Relaxed surfaces of CuLiTe2KCs (P-4m2)

Miller indices refer to the conventional cell with roughly a = 4.7 Å, c = 15.6 Å. A slab's termination, or an adsorbate's site, needn't be the most stable one. Unless it was free, the lattice is the bulk crystal's, which may come from another functional.

A (001) slab (2 Cs, 2 Cu, 2 K, 2 Li and 4 Te atoms), relaxed in r2SCAN+rVV10:
12
Lattice="4.6489 0 0 0 4.6489 0 0 0 29.5237" pbc="T T F"
Cs 0 2.324 7.932
Te 2.324 0 9.504
Cu 0 0 10.936
Li 2.324 2.324 10.952
Te 0 2.324 12.426
K 2.324 0 13.493
K 0 2.324 16.031
Te 2.324 0 17.098
Cu 0 0 18.588
Li 2.324 2.324 18.572
Te 0 2.324 20.02
Cs 2.324 0 21.592

A (001) slab (4 Cs, 4 Cu, 4 K, 4 Li and 8 Te atoms), relaxed in r2SCAN+rVV10 with the first 12 atoms held:
24
Lattice="4.6489 0 0 0 4.6489 0 0 0 45.1172" pbc="T T F"
K 0 2.324 15.983
Te 2.324 0 16.995
Cu 0 0 18.44
Li 2.324 2.324 18.435
Te 0 2.324 19.855
Cs 2.324 0 21.334
Cs 0 2.324 23.783
Te 2.324 0 25.262
Cu 0 0 26.677
Li 2.324 2.324 26.682
Te 0 2.324 28.122
K 2.324 0 29.135
Cs 0 2.324 7.861
Te 2.324 0 9.438
Cu 0 0 10.868
Li 2.324 2.324 10.883
Te 0 2.324 12.36
K 2.324 0 13.415
K 0 2.324 31.703
Te 2.324 0 32.757
Cu 0 0 34.25
Li 2.324 2.324 34.234
Te 0 2.324 35.679
Cs 2.324 0 37.256
